Relaxed crystal structures

Tb(SH)S (P21/m), relaxed in r2SCAN:
{"group": "P2_1/m", "cell": {"a": 5.395, "b": 4.199, "c": 7.231, "beta": 109.35}, "sites": [["Tb", "2e", 0.1686, 0.25, 0.3179], ["H", "2e", 0.5053, 0.25, 0.9236], ["S", "2e", 0.7211, 0.25, 0.4257], ["S", "2e", 0.7602, 0.25, 0.9393]]}

RbTbS2 (R-3m), relaxed in r2SCAN:
{"group": "R-3m", "cell": {"a": 4.08, "c": 22.977}, "sites": [["Rb", "3a", 0, 0, 0], ["Tb", "3b", 0, 0, 0.5], ["S", "6c", 0, 0, 0.2311]]}

TbCu3S3 (R-3), relaxed in r2SCAN:
{"group": "R-3", "cell": {"a": 6.665, "c": 19.128}, "sites": [["Tb", "6c", 0, 0, 0.1665], ["Cu", "18f", 0.0004, 0.3395, 0.623], ["S", "18f", 0.0008, 0.3326, 0.4154]]}

TbBS3 (Pna21), relaxed in r2SCAN:
{"group": "Pna2_1", "cell": {"a": 7.192, "b": 6.145, "c": 8.729}, "sites": [["Tb", "4a", 0.1213, 0.0535, 0], ["B", "4a", 0.1419, 0.6022, 0.1679], ["S", "4a", 0.0088, 0.373, 0.5041], ["S", "4a", 0.1746, 0.8274, 0.3014], ["S", "4a", 0.2079, 0.8656, 0.6955]]}

Tb2SnS5 (Pbam), relaxed in r2SCAN:
{"group": "Pbam", "cell": {"a": 7.758, "b": 11.346, "c": 3.809}, "sites": [["Tb", "4g", 0.0277, 0.3268, 0], ["Sn", "2b", 0, 0, 0.5], ["S", "2d", 0, 0.5, 0.5], ["S", "4g", 0.1686, 0.0964, 0], ["S", "4h", 0.1765, 0.806, 0.5]]}

CaTb2S4 (I-42d), relaxed in r2SCAN:
{"group": "I-42d", "cell": {"a": 8.386, "c": 8.405}, "sites": [["Ca", "4a", 0, 0, 0], ["Tb", "8d", 0.372, 0.25, 0.125], ["S", "16e", 0.0717, 0.179, 0.3098]]}

EuTb2S4 (I-42d), relaxed in r2SCAN:
{"group": "I-42d", "cell": {"a": 8.472, "c": 8.421}, "sites": [["Eu", "4a", 0, 0, 0], ["Tb", "8d", 0.3756, 0.25, 0.125], ["S", "16e", 0.0732, 0.1747, 0.3107]]}

Tb2MgS4 (Fd-3m), relaxed in r2SCAN:
{"group": "Fd-3m", "origin": 2, "cell": {"a": 11.174}, "sites": [["Tb", "16c", 0, 0, 0], ["Mg", "8b", 0.375, 0.375, 0.375], ["S", "32e", 0.2458, 0.2458, 0.2458]]}

CaTb2S4 (Fd-3m), relaxed in r2SCAN:
{"group": "Fd-3m", "origin": 2, "cell": {"a": 11.516}, "sites": [["Tb", "16c", 0, 0, 0], ["Ca", "8b", 0.375, 0.375, 0.375], ["S", "32e", 0.2392, 0.2392, 0.2392]]}

TbScS3 (Pnma), relaxed in r2SCAN:
{"group": "Pnma", "cell": {"a": 7.024, "b": 9.514, "c": 6.389}, "sites": [["Tb", "4c", 0.1002, 0.25, 0.4598], ["Sc", "4a", 0, 0, 0], ["S", "4c", 0.4533, 0.25, 0.6427], ["S", "8d", 0.1849, 0.5697, 0.6764]]}

CsTbS2 (P63/mmc), relaxed in r2SCAN:
{"group": "P6_3/mmc", "cell": {"a": 4.1, "c": 16.103}, "sites": [["Cs", "2c", "1/3", "2/3", 0.25], ["Tb", "2a", 0, 0, 0], ["S", "4f", "1/3", "2/3", 0.5913]]}

LiTbS2 (R-3m), relaxed in r2SCAN:
{"group": "R-3m", "cell": {"a": 3.925, "c": 18.534}, "sites": [["Li", "3a", 0, 0, 0], ["Tb", "3b", 0, 0, 0.5], ["S", "6c", 0, 0, 0.2501]]}

Tb2MgS4 (I-42d), relaxed in r2SCAN:
{"group": "I-42d", "cell": {"a": 8.204, "c": 8.549}, "sites": [["Mg", "4a", 0, 0, 0], ["Tb", "8d", 0.3639, 0.25, 0.125], ["S", "16e", 0.0662, 0.1989, 0.3136]]}
